Relaxed structures: LaFAt2

In LaFAt2, one At atom in 14 (site 1 of 2) was replaced by S, Cl or Te. All runs used one cell of 28 atoms, in which the atoms and the lattice relaxed.

LaFAt2 (R3m), relaxed in r2SCAN+D3(BJ):
{"group": "R3m", "cell": {"a": 4.319, "c": 24.528}, "sites": [["At", "3a", 0, 0, 0.5714], ["At", "3a", 0, 0, 0.7616], ["F", "3a", 0, 0, 0.3332], ["La", "3a", 0, 0, 0.9999]]}

S substituting for At (site 1 of 2) in LaFAt2 (R3m), 1 in 14, relaxed in r2SCAN+D3(BJ):
{"group": "R3", "cell": {"a": 11.328, "c": 24.716}, "sites": [["At", "3a", 0, 0, 0.5746], ["At", "9b", 0.0474, 0.2346, 0.2381], ["At", "9b", 0.0479, 0.2402, 0.0454], ["At", "9b", 0.1423, 0.7143, 0.5714], ["At", "9b", 0.1444, 0.718, 0.3795], ["F", "3a", 0, 0, 0.8088], ["F", "9b", 0.0487, 0.2474, 0.4781], ["F", "9b", 0.1431, 0.7135, 0.8074], ["La", "3a", 0, 0, 0.1405], ["La", "9b", 0.0526, 0.2401, 0.8087], ["La", "9b", 0.1527, 0.712, 0.1391], ["S", "3a", 0, 0, 0.4103]]}

S substituting for At (site 1 of 2) in LaFAt2 (R3m), 1 in 14, relaxed in rVV10:
{"group": "R3", "cell": {"a": 11.411, "c": 24.515}, "sites": [["At", "3a", 0, 0, 0.5763], ["At", "9b", 0.0473, 0.234, 0.2403], ["At", "9b", 0.0475, 0.24, 0.0433], ["At", "9b", 0.1421, 0.7146, 0.5735], ["At", "9b", 0.1448, 0.7182, 0.3775], ["F", "3a", 0, 0, 0.8088], ["F", "9b", 0.0486, 0.2478, 0.4782], ["F", "9b", 0.1422, 0.7125, 0.8073], ["La", "3a", 0, 0, 0.1405], ["La", "9b", 0.053, 0.2402, 0.8089], ["La", "9b", 0.1527, 0.7121, 0.1386], ["S", "3a", 0, 0, 0.4084]]}

Cl substituting for At (site 1 of 2) in LaFAt2 (R3m), 1 in 14, relaxed in r2SCAN+D3(BJ):
{"group": "R3", "cell": {"a": 11.392, "c": 24.495}, "sites": [["At", "3a", 0, 0, 0.5729], ["At", "9b", 0.0476, 0.2369, 0.2374], ["At", "9b", 0.0498, 0.2413, 0.0464], ["At", "9b", 0.1423, 0.7175, 0.3799], ["At", "9b", 0.1433, 0.7149, 0.5706], ["Cl", "3a", 0, 0, 0.4071], ["F", "3a", 0, 0, 0.8077], ["F", "9b", 0.0473, 0.2391, 0.4759], ["F", "9b", 0.1422, 0.7135, 0.8083], ["La", "3a", 0, 0, 0.1415], ["La", "9b", 0.0493, 0.2388, 0.8086], ["La", "9b", 0.1456, 0.7136, 0.1423]]}

Cl substituting for At (site 1 of 2) in LaFAt2 (R3m), 1 in 14, relaxed in rVV10:
{"group": "R3", "cell": {"a": 11.47, "c": 24.302}, "sites": [["At", "3a", 0, 0, 0.0034], ["At", "9b", 0.0476, 0.2365, 0.6682], ["At", "9b", 0.0496, 0.2412, 0.4729], ["At", "9b", 0.1424, 0.7176, 0.8064], ["At", "9b", 0.1433, 0.7151, 0.0012], ["Cl", "3a", 0, 0, 0.8339], ["F", "3a", 0, 0, 0.2364], ["F", "9b", 0.0473, 0.2394, 0.9045], ["F", "9b", 0.1418, 0.7132, 0.2368], ["La", "3a", 0, 0, 0.5701], ["La", "9b", 0.0494, 0.2389, 0.2372], ["La", "9b", 0.1456, 0.7136, 0.5706]]}

Te substituting for At (site 1 of 2) in LaFAt2 (R3m), 1 in 14, spin-polarized, relaxed in r2SCAN+D3(BJ):
{"group": "R3", "cell": {"a": 11.373, "c": 24.596}, "sites": [["At", "3a", 0, 0, 0.427], ["At", "9b", 0.0477, 0.81, 0.0951], ["At", "9b", 0.0513, 0.8101, 0.2861], ["At", "9b", 0.1418, 0.4256, 0.6196], ["At", "9b", 0.1444, 0.4304, 0.4286], ["F", "3a", 0, 0, 0.1911], ["F", "9b", 0.0476, 0.8095, 0.8578], ["F", "9b", 0.1408, 0.4265, 0.1892], ["La", "3a", 0, 0, 0.8574], ["La", "9b", 0.0469, 0.8124, 0.5236], ["La", "9b", 0.1436, 0.4277, 0.8569], ["Te", "3a", 0, 0, 0.616]]}

Te substituting for At (site 1 of 2) in LaFAt2 (R3m), 1 in 14, spin-polarized, relaxed in rVV10:
{"group": "R3", "cell": {"a": 11.454, "c": 24.414}, "sites": [["At", "3a", 0, 0, 0.425], ["At", "9b", 0.048, 0.8099, 0.093], ["At", "9b", 0.0511, 0.8104, 0.2882], ["At", "9b", 0.1418, 0.4261, 0.6218], ["At", "9b", 0.1447, 0.4306, 0.4264], ["F", "3a", 0, 0, 0.1909], ["F", "9b", 0.047, 0.8091, 0.8579], ["F", "9b", 0.1402, 0.4258, 0.1891], ["La", "3a", 0, 0, 0.8574], ["La", "9b", 0.0469, 0.8127, 0.524], ["La", "9b", 0.1438, 0.4277, 0.8568], ["Te", "3a", 0, 0, 0.6178]]}
